Relaxed structures: P63/mmc Ru(0001) on P42/mnm TaO2(100)

13 cells of Ru(0001) on 6 of TaO2(100), with [52-70] along [01-3]; the film is strained by +1.7% and +1.6% in the plane and −0.6% along its normal. The learned potential PET-MAD placed the film on the substrate, for up to three pairs of terminations. DFT then relaxed up to 6 Å on each side of the interface, with the rest of the substrate held and the rest of the film rigid, and the same atoms of each slab alone.

The interface (O60Ru78Ta30), relaxed in r2SCAN+rVV10:
168
Lattice="8.5602 4.948 0 -8.5602 4.948 0 0 0 38.4" pbc="T T F"
O -7.13 5.333 7.24
O -4.277 5.333 7.24
O -1.423 5.333 7.24
O 1.43 5.333 7.24
O 4.283 5.333 7.24
O 7.137 5.333 7.24
Ta -5.702 4.895 8.476
Ta -2.848 4.895 8.476
Ta 0.005 4.895 8.476
Ta 2.858 4.895 8.476
Ta 5.712 4.895 8.476
Ta 0.005 9.843 8.476
O -4.277 3.616 9.169
O -1.424 3.616 9.169
O 1.429 3.616 9.169
O 4.283 3.616 9.169
O -1.424 8.564 9.169
O 1.429 8.564 9.169
O -0.004 1.283 9.826
O -5.711 6.231 9.826
O -2.858 6.231 9.826
O -0.004 6.231 9.826
O 2.849 6.231 9.826
O 5.702 6.231 9.826
Ta -1.427 2.454 10.852
Ta 1.426 2.454 10.852
Ta -4.281 7.402 10.852
Ta -1.427 7.402 10.852
Ta 1.426 7.402 10.852
Ta 4.279 7.402 10.852
O -5.711 3.616 11.822
O -2.858 3.616 11.822
O -0.004 3.616 11.822
O 2.849 3.616 11.822
O 5.703 3.616 11.822
O -0.004 8.564 11.822
O -1.429 1.103 12.273
O 1.424 1.103 12.273
O -4.283 6.051 12.273
O -1.429 6.051 12.273
O 1.424 6.051 12.273
O 4.277 6.051 12.273
Ta 0 0 13.318
Ta -5.707 4.948 13.318
Ta -2.853 4.948 13.318
Ta 0 4.948 13.318
Ta 2.853 4.948 13.318
Ta 5.707 4.948 13.318
O 1.422 3.8 14.216
O 1.421 8.764 14.25
O -4.265 3.81 14.281
O -1.433 3.795 14.255
O 4.287 3.803 14.256
O -1.44 8.771 14.286
O -2.768 6.293 14.74
O 2.826 6.328 14.735
O -5.723 6.354 14.722
O -0.019 1.39 14.773
O 0.011 6.348 14.787
O 5.701 6.314 14.768
Ta -1.509 2.455 15.803
Ta 1.534 2.518 15.793
Ta -4.177 7.402 15.778
Ta -1.473 7.441 15.806
Ta 4.188 7.404 15.846
Ta 1.515 7.468 15.826
O -0.01 3.418 16.489
O 2.85 3.655 16.528
O -2.807 3.61 16.64
O -5.708 3.763 16.598
O 0.01 8.56 16.612
O 5.718 3.607 16.754
O 1.504 1.166 17.228
O -4.27 6.051 17.207
O -1.423 1.107 17.332
O 4.327 6.015 17.277
O -1.493 6.091 17.311
O 1.404 6.146 17.32
Ta 0.148 0.112 18.325
Ta -2.957 4.937 18.326
Ta 5.745 4.917 18.364
Ta -5.67 5.075 18.404
Ta 2.853 5.122 18.436
O -4.277 3.524 18.633
Ta -0.064 5.428 18.581
O 4.121 3.673 18.68
O 1.265 3.994 18.716
O 1.5 8.623 18.714
O -1.339 3.893 18.891
O -1.3 8.706 18.857
Ru 1.319 1.458 20.595
Ru -1.237 2.306 20.621
Ru -3.982 3.105 20.665
Ru 3.481 3.46 20.691
Ru 7.856 4.633 20.714
Ru -1.974 5.035 20.672
Ru 5.246 5.464 20.732
Ru -4.539 5.799 20.677
Ru 2.668 6.171 20.713
Ru 0.078 6.798 20.742
Ru -2.534 7.613 20.735
Ru 1.922 8.743 20.739
Ru 0.882 4.088 20.763
Ru 2.88 1.957 22.746
Ru 0.252 2.669 22.742
Ru -2.37 3.447 22.739
Ru -4.986 4.239 22.746
Ru -7.639 5.014 22.734
Ru 4.903 3.838 22.78
Ru 2.304 4.633 22.776
Ru -0.357 5.363 22.789
Ru 6.846 5.803 22.754
Ru -3.007 6.151 22.764
Ru 4.186 6.554 22.818
Ru 1.567 7.276 22.832
Ru -1.061 8 22.823
Ru 1.348 1.567 24.848
Ru -1.277 2.342 24.882
Ru -3.914 3.109 24.868
Ru 3.333 3.459 24.863
Ru -6.545 3.86 24.865
Ru 0.71 4.204 24.87
Ru 7.937 4.613 24.858
Ru -1.943 4.977 24.854
Ru 5.295 5.377 24.878
Ru -4.581 5.758 24.856
Ru 2.665 6.136 24.89
Ru 0.041 6.889 24.891
Ru -2.598 7.657 24.888
Ru 2.902 1.951 26.992
Ru 0.269 2.712 26.992
Ru -2.365 3.474 26.992
Ru 4.878 3.854 26.992
Ru -4.999 4.235 26.992
Ru 2.244 4.615 26.992
Ru -7.633 4.996 26.992
Ru -0.39 5.377 26.992
Ru 6.853 5.757 26.992
Ru -3.024 6.138 26.992
Ru 4.22 6.518 26.992
Ru 1.586 7.28 26.992
Ru -1.048 8.041 26.992
Ru 1.366 1.569 29.127
Ru -1.268 2.33 29.127
Ru -3.902 3.092 29.127
Ru 3.341 3.472 29.127
Ru -6.536 3.853 29.127
Ru 0.708 4.233 29.127
Ru 7.951 4.614 29.127
Ru -1.926 4.995 29.127
Ru 5.317 5.375 29.127
Ru -4.56 5.756 29.127
Ru 2.683 6.136 29.127
Ru 0.049 6.898 29.127
Ru -2.585 7.659 29.127
Ru 2.902 1.95 31.163
Ru 0.269 2.712 31.163
Ru -2.365 3.473 31.163
Ru 4.878 3.853 31.163
Ru -4.999 4.234 31.163
Ru 2.244 4.615 31.163
Ru -7.633 4.995 31.163
Ru -0.39 5.376 31.163
Ru 6.853 5.756 31.163
Ru -3.024 6.137 31.163
Ru 4.22 6.518 31.163
Ru 1.586 7.279 31.163
Ru -1.048 8.04 31.163

The strained slab of P63/mmc Ru(0001) alone (Ru78), relaxed in r2SCAN+rVV10:
78
Lattice="8.5602 4.948 0 -8.5602 4.948 0 0 0 24" pbc="T T F"
Ru 1.389 1.613 6.803
Ru -1.245 2.374 6.803
Ru -3.879 3.135 6.803
Ru 3.364 3.516 6.803
Ru -6.513 3.897 6.803
Ru 0.73 4.277 6.803
Ru 7.973 4.658 6.803
Ru -1.904 5.038 6.803
Ru 5.34 5.419 6.803
Ru -4.538 5.8 6.803
Ru 2.706 6.18 6.803
Ru 0.072 6.941 6.803
Ru -2.562 7.703 6.803
Ru 2.929 1.992 8.819
Ru 0.295 2.754 8.819
Ru -2.339 3.515 8.819
Ru 4.904 3.896 8.819
Ru -4.973 4.276 8.819
Ru 2.271 4.657 8.819
Ru -7.607 5.038 8.819
Ru -0.363 5.418 8.819
Ru 6.88 5.799 8.819
Ru -2.997 6.179 8.819
Ru 4.246 6.56 8.819
Ru 1.612 7.321 8.819
Ru -1.022 8.082 8.819
Ru 1.378 1.612 10.928
Ru -1.256 2.373 10.928
Ru -3.89 3.135 10.928
Ru 3.353 3.515 10.928
Ru -6.524 3.896 10.928
Ru 0.719 4.276 10.928
Ru 7.962 4.657 10.928
Ru -1.915 5.038 10.928
Ru 5.328 5.418 10.928
Ru -4.549 5.799 10.928
Ru 2.695 6.179 10.928
Ru 0.061 6.941 10.928
Ru -2.573 7.702 10.928
Ru 2.93 1.995 13.049
Ru 0.296 2.756 13.049
Ru -2.338 3.517 13.049
Ru 4.905 3.898 13.049
Ru -4.972 4.278 13.049
Ru 2.271 4.659 13.049
Ru -7.606 5.04 13.049
Ru -0.363 5.42 13.049
Ru 6.881 5.801 13.049
Ru -2.997 6.182 13.049
Ru 4.247 6.562 13.049
Ru 1.613 7.323 13.049
Ru -1.021 8.085 13.049
Ru 1.393 1.613 15.184
Ru -1.241 2.374 15.184
Ru -3.875 3.135 15.184
Ru 3.369 3.516 15.184
Ru -6.508 3.897 15.184
Ru 0.735 4.277 15.184
Ru 7.978 4.658 15.184
Ru -1.899 5.038 15.184
Ru 5.344 5.419 15.184
Ru -4.533 5.8 15.184
Ru 2.71 6.18 15.184
Ru 0.076 6.941 15.184
Ru -2.558 7.703 15.184
Ru 2.93 1.994 17.219
Ru 0.296 2.755 17.219
Ru -2.338 3.517 17.219
Ru 4.905 3.897 17.219
Ru -4.972 4.278 17.219
Ru 2.271 4.658 17.219
Ru -7.606 5.039 17.219
Ru -0.363 5.42 17.219
Ru 6.881 5.8 17.219
Ru -2.997 6.181 17.219
Ru 4.247 6.561 17.219
Ru 1.613 7.323 17.219
Ru -1.021 8.084 17.219
